Relaxed structures from a DFT study of anatase TiO2 with 1 Dy for Ti and 1 interstitial H in 8 formula units; lowest arrangement found, stress-free

They can include metastable forms, forms that only their symmetry keeps from distorting, and reference structures, such as a clean host or a free molecule. Many lattices were held, and may come from another functional. Learned potentials proposed many of the starting structures, and made any amorphous part.

A crystal, started in the anatase structure (1 Dy, 1 H, 16 O and 7 Ti atoms), loosely relaxed in PBEsol with the lattice free:
25
Lattice="3.7973 3.7741 0.0392 3.7935 -3.7709 0.0281 -0.0809 -0.0078 -10.0526" pbc="T T T"
O 3.548 -1.907 -9.791
O 3.478 1.862 -9.721
O 0.148 -0.124 -8.254
O 3.965 0.067 -8.248
Ti 3.758 1.849 -7.757
Dy 3.772 -1.903 -7.495
O 2.144 1.858 -6.843
O 5.428 1.869 -6.79
O 3.77 -1.431 -5.228
H 3.765 -0.44 -5.073
O 3.757 1.372 -4.853
Ti 2.009 1.869 -4.838
Ti 5.505 1.869 -4.849
O 1.54 -0.033 -4.532
O 5.972 -0.03 -4.495
O 1.911 -1.909 -2.911
O 5.575 -1.906 -2.878
Ti 1.816 -0.041 -2.492
Ti 5.657 -0.017 -2.457
O 3.736 0.022 -2.131
O 3.737 3.678 -2.064
O 1.817 -0.029 -0.555
O 5.611 0.013 -0.526
Ti 3.723 -0.029 -0.13
Ti 7.518 0.011 -0.061

A crystal, started in the anatase structure (1 Dy, 1 H, 16 O and 7 Ti atoms), relaxed in PBEsol with the lattice free:
25
Lattice="3.7619 3.7935 -0.0396 3.7658 -3.7966 -0.0163 0.0619 0.0343 -10.0943" pbc="T T T"
Dy 3.869 3.75 -10.133
Ti 3.856 -0.032 -9.855
O 4.021 -1.841 -9.386
O 4.026 1.768 -9.382
O 3.614 -0.032 -7.886
O 7.446 -0.037 -7.838
Ti 3.76 -1.96 -7.467
Ti 3.757 1.874 -7.454
O 5.634 -1.917 -7.024
O 5.629 1.838 -7.033
O 3.768 -1.808 -5.472
O 3.765 1.81 -5.429
Ti 5.634 -1.894 -5.078
Ti 5.669 1.877 -5.094
O 5.76 -0.011 -4.661
O 1.783 -0.013 -4.63
O 2.187 -1.874 -3.019
O 5.403 -1.872 -3.047
Ti 1.895 -0.087 -2.695
Ti 5.698 -0.087 -2.681
O 3.791 0.536 -2.705
H 3.792 1.52 -2.623
O 3.801 3.529 -2.3
O 2.202 -0.083 -0.699
O 5.432 -0.087 -0.745

A crystal, started in the anatase structure (1 Dy, 1 H, 16 O and 7 Ti atoms), relaxed in r2SCAN+rVV10 with the lattice free:
25
Lattice="3.766 3.7996 -0.0358 3.769 -3.8019 -0.0199 0.0617 0.0245 -10.0897" pbc="T T T"
Dy 3.874 3.756 -10.123
Ti 3.859 -0.033 -9.848
O 4.009 -1.844 -9.384
O 4.016 1.77 -9.377
O 3.622 -0.035 -7.874
O 7.468 -0.038 -7.818
Ti 3.766 -1.961 -7.462
Ti 3.763 1.876 -7.444
O 5.641 -1.916 -7.023
O 5.637 1.832 -7.028
O 3.773 -1.8 -5.467
O 3.771 1.796 -5.419
Ti 5.639 -1.903 -5.078
Ti 5.677 1.873 -5.089
O 5.784 -0.017 -4.661
O 1.771 -0.018 -4.632
O 2.187 -1.883 -3.019
O 5.408 -1.88 -3.045
Ti 1.889 -0.093 -2.696
Ti 5.707 -0.094 -2.683
O 3.795 0.509 -2.725
H 3.795 1.477 -2.631
O 3.804 3.528 -2.296
O 2.207 -0.071 -0.703
O 5.432 -0.076 -0.744

A crystal, started in the anatase structure (1 Dy, 1 H, 16 O and 7 Ti atoms), relaxed in LDA with the lattice free:
25
Lattice="3.7214 3.7389 -0.0522 3.7269 -3.7437 -0.0323 0.0999 0.0293 -10.0549" pbc="T T T"
Ti 3.877 -0.042 -9.83
O 4.103 -1.824 -9.355
O 4.114 1.728 -9.342
O 7.329 -0.051 -7.863
O 3.517 -0.045 -7.896
Ti 3.72 -1.932 -7.456
Ti 3.717 1.84 -7.438
O 5.574 -1.905 -7.01
O 5.57 1.788 -7.016
O 3.735 -1.773 -5.481
O 3.732 1.779 -5.431
Ti 5.583 -1.879 -5.077
Ti 5.62 1.839 -5.09
O 5.713 -0.019 -4.658
O 1.771 -0.018 -4.615
O 5.323 -1.855 -3.057
O 2.221 -1.855 -3.019
Ti 1.902 -0.073 -2.687
Ti 5.645 -0.076 -2.685
O 3.769 0.582 -2.706
H 3.771 1.573 -2.596
O 3.781 3.419 -2.306
O 5.401 -0.087 -0.774
O 2.206 -0.082 -0.718
Dy 3.792 3.653 -0.055
